Relaxed structures from a DFT study of interstitial O near the interface of amorphous HfO2 on amorphous InGaZnO4

They can include metastable forms and reference structures, such as a clean host or a free molecule. Learned potentials proposed many of the starting structures, and made any amorphous part.

A periodic cell (Ga40Hf80In40O321Zn40, charge -2), relaxed in HSE06:
521
Lattice="11 11 0 -11 11 0 0 0 26.3517" pbc="T T T"
O -3.08 12.07 0.035
O -4.933 8.413 0.078
O 6.069 8.418 0.123
O 7.93 12.095 0.074
In 1.73 9.335 0.224
In -9.28 9.321 0.265
O 4.357 16.742 0.441
O 4.348 5.748 0.451
O -5.795 11.093 0.472
O 5.213 11.085 0.49
Ga 0.834 4.338 0.715
O -7.563 8.287 0.678
O 3.435 8.298 0.68
Ga 0.85 15.338 0.718
O -0.629 5.614 0.844
In -1.413 13.111 0.917
O -0.625 16.596 0.872
In -1.385 2.09 0.971
Zn -5.758 13.034 1.024
Zn 5.254 13.026 1.033
O 0.193 7.986 1.108
O 0.19 18.966 1.143
O -3.333 9.782 1.49
O 7.677 9.802 1.525
Zn -4.012 7.499 1.571
Zn 6.973 7.455 1.586
O -3.815 5.416 1.693
O -3.809 16.395 1.696
In -6.151 9.569 1.804
In 4.858 9.564 1.828
O 0.766 10.293 1.843
In -1.289 9.569 1.859
O -10.264 10.292 1.869
In -9.114 12.033 1.927
In 1.897 12.031 1.924
In -1.299 20.521 1.905
O 0.738 2.823 1.974
O 1.824 5.369 1.966
Zn -3.708 11.601 2.034
O 0.768 13.836 1.982
O 1.846 16.376 1.967
Zn 7.294 11.599 2.1
Ga -1.997 5.508 2.196
In 3.629 6.612 2.227
O -7.355 13.148 2.193
O 3.655 13.127 2.206
Ga -1.995 16.491 2.227
In 3.655 17.6 2.242
O -2.209 7.449 2.289
O -2.225 18.435 2.318
Ga 0.642 6.774 2.442
O -4.363 13.408 2.387
O 6.633 13.398 2.401
Ga 0.659 17.763 2.475
O -1.756 3.67 2.628
O -1.701 11.807 2.622
O -1.755 14.638 2.635
O 9.273 11.86 2.714
O 5.366 7.741 2.777
O -5.616 7.758 2.759
O -7.789 10.443 2.808
O 3.217 10.431 2.832
Zn 2.956 3.782 2.87
Zn 2.944 14.767 2.855
Zn -4.776 15.201 2.974
Zn 6.248 15.191 2.961
O 1.976 7.82 3.105
O 1.981 18.836 3.114
O -5.141 10.843 3.343
O 5.87 10.826 3.41
O 4.517 15.828 3.431
O 4.505 4.881 3.451
O -0.54 5.928 3.607
Ga -9.363 9.631 3.571
Ga 1.635 9.608 3.566
O -0.533 16.907 3.621
Zn -6.753 11.925 3.707
Zn 4.251 11.915 3.72
In 0.102 3.85 3.792
In 0.106 14.831 3.804
O -0.664 9.28 3.907
Zn 8.22 13.443 3.901
Zn -2.836 13.453 3.89
O -0.704 20.272 3.954
O -9.768 11.606 4.101
O 1.229 11.61 4.092
O 1.992 4.022 4.54
In -1.868 7.593 4.492
O 2 15.006 4.546
O -3.326 16.955 4.544
In -1.884 18.565 4.536
O -3.332 5.994 4.552
In -0.797 11.354 4.592
In -5.169 7.214 4.74
In 5.804 7.177 4.743
In 10.224 11.337 4.657
Ga -4.135 10.394 4.783
O 3.728 17.813 4.801
O 3.688 6.842 4.902
O -3.674 8.671 4.927
Ga 6.857 10.358 4.862
O 7.295 8.627 4.98
O -4.245 14.299 5.03
O 6.795 14.289 5.027
O -0.823 2.621 5.16
O -2.821 11.694 5.186
O -0.834 13.621 5.177
O 8.203 11.63 5.27
O -8.929 9.436 5.401
O 2.072 9.423 5.415
O -7.25 12.724 5.369
O 3.772 12.68 5.408
In 3.632 4.84 5.512
In 3.664 15.827 5.481
Ga -3.748 4.823 5.917
Ga -3.742 15.811 5.939
Ga 3.006 18.983 5.981
Ga 3.001 7.999 6.109
In -8.962 11.641 6.115
In 2.027 11.609 6.085
Zn 5.487 13.103 6.064
Zn -5.573 13.165 6.074
O -5.04 11.096 6.224
O -5.364 5.645 6.304
O 5.644 5.647 6.293
O 5.994 11.054 6.33
O -1.093 7.48 6.44
O -0.027 10.716 6.471
O -1.106 18.449 6.472
O -6.233 8.44 6.592
O 0.005 21.771 6.559
O 4.737 8.47 6.705
Zn 0.392 8.767 6.726
Zn 0.393 19.738 6.768
Ga -0.293 2.978 6.91
Ga -0.441 14 6.949
Ga -3.289 11.931 7.075
Ga 7.843 11.929 7.13
O 1.846 18.266 7.154
O 0.108 4.731 7.266
O 1.803 7.373 7.328
O -2.694 4.9 7.427
Ga -6.11 10.112 7.366
O 0.034 15.712 7.364
O -2.698 15.825 7.446
O 1.166 2.039 7.516
O 3.339 4.546 7.511
Ga -1.192 6.013 7.493
Ga 4.877 10.135 7.463
O 3.294 15.4 7.464
O 0.963 12.892 7.555
Ga -1.276 17.031 7.591
Zn -5.499 7.002 7.731
Zn 5.535 6.972 7.729
O -7.833 10.66 7.658
O 3.14 10.712 7.698
O -4.534 13.195 7.709
O 6.546 13.196 7.682
O -1.718 2.129 7.787
O -1.846 13.106 7.794
O -2.529 10.472 7.891
Zn 1.729 16.526 7.957
Zn 1.748 5.545 8.066
O 8.545 10.577 8.146
In -0.657 11.308 8.412
In 10.542 11.323 8.601
O 7.147 7.312 8.701
O 0.638 20.234 8.703
O 0.626 9.477 8.78
In -3.159 3.365 8.924
O -3.984 7.364 8.859
O -5.19 10.381 8.873
O 5.74 10.423 9.027
Zn 1.996 13.25 9.099
In -3.289 14.37 9.064
Ga 4.186 15.466 9.135
Zn 2.156 2.168 9.224
Ga 4.232 4.543 9.214
O -0.669 6.504 9.24
O 4.455 6.471 9.238
Ga -8.602 9.992 9.237
O 4.47 17.334 9.196
In 7.549 9.206 9.283
In -3.418 9.263 9.284
Ga 2.373 10.002 9.251
O -0.802 17.571 9.331
Zn -5.638 12.321 9.389
Zn 5.414 12.359 9.455
O 3.883 13.668 9.537
O -7.027 13.751 9.547
O -9.602 11.398 9.742
Ga -0.048 8.178 9.915
O 6.067 15.365 9.916
O -4.91 15.535 9.91
O -7.359 8.837 9.971
O 2.292 16.431 9.959
Ga -0.112 19.218 10.018
O 2.392 5.306 10.084
O 3.595 8.918 10.06
O 2.064 11.495 10.219
O 7.071 12.934 10.3
O -1.117 11.655 10.37
O -4.024 12.86 10.395
O -1.975 3.918 10.549
In -4.712 6.361 10.528
In 6.293 6.588 10.544
Ga 3.148 7.08 10.523
O -1.667 8.768 10.471
O 9.941 12.036 10.494
Ga 3.113 18.105 10.46
O -6.979 11.388 10.605
O -1.931 14.876 10.599
O -1.705 19.984 10.575
Ga -1.334 5.622 10.729
Ga -1.436 16.619 10.792
O 1.304 13.797 10.852
O 1.384 7.769 10.997
O 1.559 2.564 11.092
O 6.452 8.829 11.095
Ga -6.142 9.873 11.125
O 1.377 18.893 11.069
O -4.269 9.638 11.216
Ga 4.848 9.843 11.17
O 4.871 11.69 11.305
Zn 0.503 11.552 11.414
In 8.204 11.648 11.388
O -2.84 6.337 11.525
In -2.897 11.471 11.498
Ga 1.606 15.479 11.457
Zn 0.624 0.731 11.568
Ga 1.734 4.297 11.626
In 3.213 12.891 11.607
O -2.865 17.433 11.589
Zn 6.539 14.253 11.696
O -6.448 6.757 11.756
O 0.014 5.096 11.876
O 4.536 6.731 11.86
O -0.014 16.262 11.914
In -7.317 12.905 11.95
Zn -4.444 14.027 11.998
O 3.325 15.039 12.112
O 3.506 3.987 12.239
In -1.305 3.21 12.442
In -2.327 8.306 12.454
In -2.452 19.438 12.488
In -1.228 14.227 12.562
O 0.295 21.036 12.566
O 0.914 10.05 12.678
Ga 1.133 8.263 12.874
O -6.682 9.495 12.854
O 4.174 9.473 12.866
O -5.437 12.495 12.876
O -2.927 13.057 12.942
O 7.741 13.163 12.915
Ga 4.314 16.326 12.883
Ga 1.018 19.381 12.926
Ga 4.476 5.29 12.99
O -2.216 10.251 13.004
O 8.031 10.489 13.022
O -0.116 12.565 13.022
O 6.023 15.525 13.078
O -0.393 1.596 13.236
O -4.811 15.546 13.246
O -0.527 7.451 13.255
O -0.642 18.556 13.342
O -8.517 12.009 13.387
O 2.021 17.761 13.43
O 2.056 6.705 13.473
O 2.651 12.29 13.496
Zn -3.344 5.726 13.65
Zn 5.489 8.389 13.615
O 1.164 3.9 13.662
O -3.805 7.573 13.655
Zn -5.403 8.447 13.724
O 1.005 14.951 13.727
Zn -3.333 16.868 13.703
O 7.181 7.7 13.807
Zn -0.585 10.741 13.783
O -1.66 4.621 13.937
Zn 10.124 10.72 13.904
O -1.716 15.763 13.938
Zn 2.935 10.403 14.027
Hf 0.251 5.691 14.105
Hf 0.214 16.802 14.12
Zn -7.791 10.364 14.177
Hf 1.237 2.087 14.518
Hf 1.201 13.183 14.548
Hf 7.252 11.995 14.634
Hf -4.25 12.363 14.59
O 4.226 16.618 14.71
O 1.789 19.891 14.732
O 4.309 5.59 14.804
O 1.797 8.809 14.868
O 5.432 13.291 15.113
Hf 2.986 7.157 15.335
Hf 2.982 18.279 15.281
O 4.688 8.276 15.43
O 8.754 10.879 15.382
O -2.684 11.337 15.398
O -5.928 13.398 15.35
Hf 5.57 15.271 15.396
O -6.254 8.301 15.472
O -10.573 11.303 15.515
O 0.366 11.265 15.499
O -3.493 14.036 15.495
Hf -5.222 15.291 15.538
O -3.719 5.151 15.578
O -0.651 13.713 15.601
O 8.202 13.362 15.739
O 1.628 5.691 15.839
O -5.278 10.935 15.78
O 5.915 10.882 15.774
O 1.637 16.828 15.797
O -0.215 2.791 15.9
O -0.818 5.984 15.864
O -3.737 16.587 15.918
O -0.818 17.022 15.922
O 3.103 10.838 16.043
O -8.47 13.468 16.042
O 2.547 13.674 16.038
Hf -1.872 4.264 16.141
O -7.956 10.739 16.09
Hf -1.955 15.35 16.109
Hf -1.332 12.052 16.501
Hf 9.779 12.137 16.555
Hf 4.417 12.237 16.57
Hf 1.27 9.739 16.707
Hf -9.762 9.81 16.735
Hf -6.738 12.195 16.723
O -3.502 7.883 16.91
Hf 5.823 9.082 16.86
O 7.503 8.115 16.981
Hf -5.059 9.196 16.974
O -0.263 8.248 17.13
O 2.365 7.858 17.219
O 2.376 18.941 17.179
O -0.239 19.268 17.158
O 5.32 15.356 17.34
Hf 0.544 6.415 17.424
Hf 0.577 17.431 17.413
O -5.618 15.44 17.456
Hf 1.678 3.355 17.622
O -0.028 15.224 17.555
O -0.159 4.36 17.66
O -0.746 10.57 17.78
O 10.378 10.634 17.829
Hf 1.846 14.387 17.773
O -2.735 4.666 17.915
O 5.1 7.477 17.994
O -2.643 15.602 17.99
Hf -4.275 6.173 18.145
O -5.866 7.602 18.059
Hf -2.041 8.713 18.137
O 5.82 12.515 18.058
O -5.204 12.581 18.095
Hf -4.248 17.138 18.098
Hf -1.973 19.789 18.166
O -1.768 1.99 18.317
O -3.523 10.122 18.297
O -1.776 12.938 18.271
O 2.146 10.265 18.403
O -8.908 10.35 18.436
O -7.61 13.348 18.409
O 3.479 13.253 18.373
O 4.99 10.018 18.525
O -6.177 10.157 18.485
O 2.064 5.188 18.59
O 7.885 10.423 18.582
O 2.15 16.26 18.595
O 0.91 2.045 18.834
O 0.982 12.957 18.816
Hf 3.5 8.523 19.048
Hf -7.536 8.592 19.033
Hf -5.787 14.303 19.2
Hf 5.25 14.259 19.174
Hf -1.165 14.741 19.223
O -2.848 18.19 19.208
Hf -1.231 3.761 19.28
O -0.447 6.196 19.323
O -2.908 7.199 19.259
O -0.419 17.1 19.282
Hf -1.174 11.427 19.649
O -5.215 5.352 19.697
Hf -4.75 11.335 19.706
Hf 9.655 11.441 19.669
O 1.613 18.838 19.734
O 1.645 7.799 19.762
Hf 6.3 11.294 19.77
Hf 2.575 11.802 19.769
Hf -8.501 11.875 19.793
O -5.126 16.323 19.759
O -1.039 9.112 19.926
O -1.048 20.059 19.999
O -4.192 13.531 20.233
O 6.838 13.55 20.209
Hf 1.337 5.801 20.389
O -6.48 12.298 20.449
O 4.577 12.282 20.443
Hf 1.352 16.84 20.388
O -2.435 4.774 20.483
O -2.31 15.731 20.537
O 3.018 9.933 20.648
O 4.242 7.618 20.692
O -6.792 7.662 20.69
O -8.06 9.971 20.672
O -2.869 11.088 20.695
O -10.525 11.225 20.703
O 0.579 11.179 20.69
O -1.248 13.191 20.724
O 0.462 15.055 20.682
O -1.352 2.235 20.767
O 0.324 4.1 20.762
O 4.172 14.843 20.797
O -6.857 14.871 20.831
Hf -1.772 6.624 20.928
Hf -1.768 17.645 20.898
O 8.094 11.196 20.951
Hf 0.757 9.121 21.082
Hf 0.751 20.172 21.087
O 2.299 13.015 21.432
O 5.994 9.916 21.453
O -5.015 9.966 21.451
O -8.769 13.063 21.466
Hf 4.664 5.751 21.595
Hf 4.657 16.753 21.575
O 0.12 18.033 21.75
Hf -3.438 3.576 21.791
O 0.112 7.056 21.77
Hf -3.481 14.613 21.761
Hf 0.322 2.288 21.903
O -3.059 7.829 21.874
Hf 0.404 13.303 21.866
O -3.066 18.82 21.886
O 2.519 5.942 21.992
O 2.529 16.947 21.995
O -4.511 5.24 22.272
Hf -6.829 9.244 22.269
Hf 4.197 9.232 22.281
Hf -3.107 9.792 22.319
Hf 4.15 13.356 22.34
O -4.511 16.248 22.32
Hf 7.909 9.771 22.393
Hf -6.885 13.363 22.352
O -0.916 9.578 22.546
O 2.076 8.697 22.619
O 2.058 19.697 22.632
O -0.918 20.551 22.607
O -2.103 5.553 22.831
O -6.984 11.246 22.871
O 4.054 11.239 22.872
O -4.84 13.469 22.917
O 6.193 13.468 22.922
O -2.09 16.603 22.858
O -5.911 7.406 23.094
O 5.083 7.409 23.117
O 4.136 4.312 23.243
O -2.26 13.889 23.212
O 4.145 15.306 23.214
O -2.217 2.852 23.255
O 0.567 0.848 23.478
Hf 1.534 6.97 23.456
O 0.594 11.854 23.452
O 0.413 14.43 23.53
Hf 1.52 17.969 23.456
O 0.416 3.426 23.56
Hf -3.786 6.747 23.564
Hf -3.764 17.744 23.588
O -2.493 11.151 23.937
O 8.516 11.116 24.031
O -3.75 8.812 24.062
O 7.24 8.793 24.117
Hf -0.615 10.444 24.35
O -7.745 13.13 24.338
O 3.266 13.138 24.315
Hf -1.32 15.426 24.337
Hf -1.321 4.434 24.361
Hf 10.397 10.421 24.405
O -7.031 9.279 24.513
O 3.969 9.289 24.53
Hf -3.652 12.991 24.543
O 0.075 6.045 24.576
O -4.88 11.34 24.582
O 6.133 11.347 24.606
Hf 7.367 12.993 24.582
O 0.076 17.035 24.59
O 2.942 6.37 24.718
O 2.937 17.354 24.703
O -5.127 5.865 24.896
O 0.611 8.658 24.884
Hf -6.876 11.252 24.889
Hf 4.138 11.262 24.89
O -5.116 16.873 24.921
O 0.617 19.637 24.92
Hf 1.192 2.07 25.014
Hf 1.201 13.068 25.002
Hf 3.971 4.373 25.199
O -2.509 6.422 25.209
Hf 3.974 15.365 25.177
Hf -6.44 7.43 25.334
Hf 4.573 7.439 25.344
O -2.509 17.39 25.251
O -2.844 3.688 25.512
O -2.808 14.641 25.528
Hf -0.85 7.312 25.839
Hf -3.732 10.031 25.76
Hf 7.281 10.042 25.802
O -5.474 14.117 25.791
O 5.518 14.106 25.792
O -0.317 3.315 25.945
O -1.703 9.278 25.85
O -0.189 11.79 25.914
O -0.29 14.321 25.933
Hf -0.848 18.283 25.871
O -1.699 20.251 25.9
O -0.177 0.785 25.956
O 2.213 3.717 26.002
O 2.226 14.712 25.996
O -8.614 11.372 26.136
O 2.388 11.396 26.122
Zn -4.244 4.798 26.272
Zn -4.204 15.78 26.263
